Relaxed point defects in CdBe4Te5 (I-4m2)

Each is one defect in a periodic cell, named by the atoms that it adds and removes. Nearby atoms may have rearranged, and its site needn't be the most stable one. Unless it was free, the lattice is the bulk crystal's, which may come from another functional.

One interstitial H atom (Be36Cd9HTe45, charge +1), loosely relaxed in r2SCAN:
91
Lattice="12.2749 0 0 0 12.2749 0 6.1374 6.1374 14.8598" pbc="T T T"
Cd 4.102 4.064 0.027
Cd 8.121 4.065 0.026
Cd 4.102 12.241 0.002
Cd 8.155 12.247 0.002
H 12.269 3.545 1.594
Te 4.084 2.009 1.905
Te 8.173 2.014 1.905
Te 4.089 6.125 1.888
Te 8.159 6.121 1.887
Te 12.258 6.164 1.894
Te 4.084 10.2 1.892
Te 8.169 10.204 1.892
Te 12.262 10.298 1.893
Te 12.267 1.895 2.023
Be 2.068 6.107 3.25
Be 2.11 1.997 3.343
Be 6.13 2.017 3.271
Be 10.151 1.998 3.341
Be 6.125 6.116 3.263
Be 10.18 6.105 3.253
Be 2.052 10.205 3.252
Be 6.127 10.201 3.259
Be 10.201 10.208 3.255
Te 6.125 4.068 4.649
Te 2.026 8.155 4.636
Te 10.22 8.155 4.635
Te 2.039 4.073 4.655
Te 10.212 4.07 4.659
Te 6.125 8.16 4.651
Te 2.05 12.226 4.681
Te 6.126 12.245 4.655
Te 10.205 12.23 4.683
Be 4.091 4.073 6.047
Be 8.157 4.073 6.047
Be 12.263 4.075 6.042
Be 4.079 8.16 6.034
Be 8.168 8.161 6.036
Be 12.26 8.156 6.031
Be 4.099 12.244 6.063
Be 8.153 12.245 6.061
Be 12.265 12.246 6.057
Te 4.076 6.119 7.423
Te 8.17 6.118 7.424
Te 12.263 6.118 7.42
Te 4.076 10.197 7.433
Te 8.168 10.2 7.434
Te 12.26 10.197 7.423
Te 4.081 14.301 7.428
Te 8.167 14.302 7.425
Te 12.259 14.306 7.414
Be 6.122 6.116 8.807
Be 10.216 6.115 8.805
Be 14.306 6.114 8.807
Be 6.121 10.205 8.812
Be 10.216 10.208 8.809
Be 14.301 10.21 8.809
Be 6.124 14.305 8.816
Be 10.217 14.311 8.802
Be 14.301 14.312 8.801
Te 6.119 8.162 10.196
Te 10.22 8.161 10.193
Te 14.296 8.162 10.189
Te 6.117 12.252 10.199
Te 10.224 12.267 10.181
Te 14.286 12.268 10.18
Te 14.302 16.349 10.199
Te 6.123 16.351 10.203
Te 10.215 16.35 10.196
Be 8.165 8.149 11.56
Be 16.347 8.147 11.558
Be 12.258 8.158 11.597
Be 8.186 12.269 11.56
Be 12.254 12.259 11.593
Be 16.321 12.272 11.557
Be 8.17 16.348 11.586
Be 12.257 16.347 11.593
Be 16.35 16.347 11.585
Te 8.207 6.129 12.942
Te 16.32 6.128 12.941
Te 8.25 10.207 12.912
Te 16.243 10.208 12.903
Te 8.171 14.3 12.948
Te 12.256 14.301 12.95
Te 12.265 6.117 12.955
Te 12.253 10.204 12.955
Te 16.345 14.302 12.952
Cd 6.108 10.752 14.47
Cd 6.128 6.122 14.739
Cd 10.22 14.305 14.844
Cd 14.294 14.307 14.846
Cd 18.396 14.402 14.838

One interstitial H atom (Be36Cd9HTe45, charge -1), loosely relaxed in r2SCAN:
91
Lattice="12.2749 0 0 0 12.2749 0 6.1374 6.1374 14.8598" pbc="T T T"
Cd 8.178 0.04 0.032
Cd 12.253 0.034 0.031
Cd 8.179 4.044 0.028
Cd 12.254 4.042 0.027
Cd 4.078 4.086 0.015
Cd 4.079 8.182 0.015
Cd 4.077 12.275 0.019
Te 4.082 2.04 1.914
Te 8.194 2.042 1.949
Te 12.246 2.04 1.947
Te 4.085 6.136 1.914
Te 8.095 6.133 1.865
Te 12.349 6.128 1.864
H 10.223 8.17 1.853
Te 4.083 10.225 1.916
Te 8.105 10.231 1.868
Te 12.344 10.228 1.865
Be 10.224 6.992 2.677
Be 10.225 9.345 2.668
Be 2.032 2.041 3.273
Be 6.134 2.04 3.273
Be 2.052 6.125 3.287
Be 6.119 6.124 3.29
Be 2.048 10.234 3.289
Be 6.123 10.237 3.287
Be 10.222 2.041 3.433
Te 2.029 4.083 4.679
Te 6.137 4.08 4.681
Te 10.219 4.109 4.665
Te 2.046 8.18 4.673
Te 6.125 8.183 4.67
Te 2.033 12.278 4.682
Te 6.138 12.279 4.684
Te 10.221 12.254 4.671
Te 10.226 8.178 4.775
Be 8.233 4.071 6.047
Be 12.208 4.069 6.044
Be 8.234 12.298 6.048
Be 12.21 12.298 6.045
Be 4.082 4.085 6.051
Be 4.085 8.182 6.063
Be 8.146 8.18 6.075
Be 12.302 8.183 6.08
Be 4.084 12.279 6.055
Te 4.081 6.135 7.447
Te 12.281 6.131 7.45
Te 4.084 10.227 7.449
Te 8.16 10.231 7.446
Te 8.159 6.133 7.452
Te 12.279 10.236 7.451
Te 4.082 14.321 7.455
Te 8.165 14.323 7.464
Te 12.273 14.322 7.463
Be 6.124 6.132 8.84
Be 14.313 6.133 8.841
Be 10.22 6.154 8.81
Be 6.128 10.235 8.839
Be 10.217 10.215 8.809
Be 14.313 10.235 8.84
Be 6.133 14.321 8.84
Be 10.219 14.321 8.822
Be 14.305 14.322 8.838
Te 6.123 8.185 10.225
Te 10.217 8.185 10.219
Te 14.31 8.185 10.227
Te 6.114 12.275 10.235
Te 10.217 12.252 10.194
Te 14.318 12.277 10.234
Te 6.112 16.366 10.236
Te 10.218 16.39 10.192
Te 14.321 16.366 10.236
Be 8.174 8.183 11.619
Be 12.257 8.181 11.619
Be 16.354 8.184 11.624
Be 8.181 12.258 11.591
Be 12.251 12.259 11.591
Be 8.181 16.385 11.59
Be 12.251 16.387 11.59
Be 16.352 12.299 11.652
Be 16.353 16.345 11.656
Te 8.225 14.322 12.9
Te 12.205 14.324 12.9
Te 8.166 6.138 12.981
Te 12.261 6.138 12.983
Te 16.355 6.141 12.988
Te 8.166 10.227 12.979
Te 12.264 10.227 12.977
Te 16.355 10.228 12.983
Te 16.349 14.321 13.05
Cd 6.265 14.318 14.835
Cd 14.163 14.322 14.834

One interstitial H atom (Be36Cd9HTe45, atomic moments summing to 0.6 μB), loosely relaxed in r2SCAN:
91
Lattice="12.2749 0 0 0 12.2749 0 6.1374 6.1374 14.8598" pbc="T T T"
Cd 8.174 0.019 0.006
Cd 12.255 0.019 0.008
Cd 4.081 4.085 0.017
Cd 8.178 4.057 0.004
Cd 12.254 4.059 0.005
Cd 4.08 8.177 0.016
Cd 4.081 12.274 0.019
H 10.222 8.179 1.848
Te 4.084 2.043 1.915
Te 8.172 2.039 1.917
Te 12.269 2.042 1.919
Te 4.086 6.129 1.919
Te 8.109 6.11 1.892
Te 12.339 6.112 1.888
Te 4.082 10.223 1.921
Te 8.102 10.231 1.883
Te 12.347 10.23 1.884
Be 10.225 7.011 2.666
Be 10.224 9.349 2.666
Be 2.042 2.042 3.276
Be 6.128 2.042 3.276
Be 10.222 2.042 3.296
Be 2.058 6.133 3.294
Be 6.114 6.128 3.295
Be 2.058 10.233 3.299
Be 6.114 10.234 3.295
Te 10.22 4.023 4.707
Te 2.042 4.083 4.676
Te 6.126 4.08 4.679
Te 2.051 8.18 4.679
Te 6.12 8.181 4.674
Te 2.042 12.281 4.682
Te 6.128 12.282 4.681
Te 10.217 12.316 4.69
Te 10.224 8.172 4.79
Be 12.237 12.295 6.048
Be 4.084 4.087 6.064
Be 8.193 4.078 6.056
Be 12.251 4.083 6.053
Be 4.087 8.185 6.072
Be 8.132 8.181 6.08
Be 12.312 8.187 6.083
Be 4.085 12.278 6.066
Be 8.202 12.292 6.053
Te 8.161 10.231 7.45
Te 4.082 6.137 7.45
Te 8.158 6.13 7.455
Te 12.28 6.132 7.453
Te 4.08 10.228 7.456
Te 12.278 10.237 7.452
Te 4.08 14.32 7.455
Te 8.164 14.321 7.465
Te 12.27 14.321 7.461
Be 6.119 6.131 8.845
Be 14.319 6.132 8.842
Be 10.219 6.152 8.816
Be 6.122 10.238 8.841
Be 10.218 10.218 8.815
Be 14.315 10.237 8.844
Be 6.124 14.322 8.844
Be 10.218 14.325 8.826
Be 14.31 14.326 8.842
Te 6.121 8.185 10.222
Te 10.216 8.184 10.219
Te 14.312 8.181 10.224
Te 6.117 12.277 10.235
Te 10.215 12.257 10.192
Te 14.317 12.28 10.232
Te 6.114 16.363 10.236
Te 10.217 16.388 10.195
Te 14.319 16.366 10.237
Be 8.17 8.188 11.616
Be 12.261 8.188 11.614
Be 16.353 8.188 11.62
Be 8.179 12.261 11.594
Be 12.251 12.261 11.589
Be 16.352 12.303 11.648
Be 8.179 16.385 11.594
Be 12.253 16.384 11.593
Be 16.352 16.345 11.654
Te 8.213 14.321 12.908
Te 12.217 14.319 12.905
Te 8.167 6.142 12.976
Te 12.267 6.142 12.972
Te 16.348 6.14 12.979
Te 8.166 10.229 12.979
Te 12.27 10.23 12.975
Te 16.354 10.232 12.978
Te 16.355 14.318 13.054
Cd 6.26 14.313 14.838
Cd 14.171 14.309 14.836
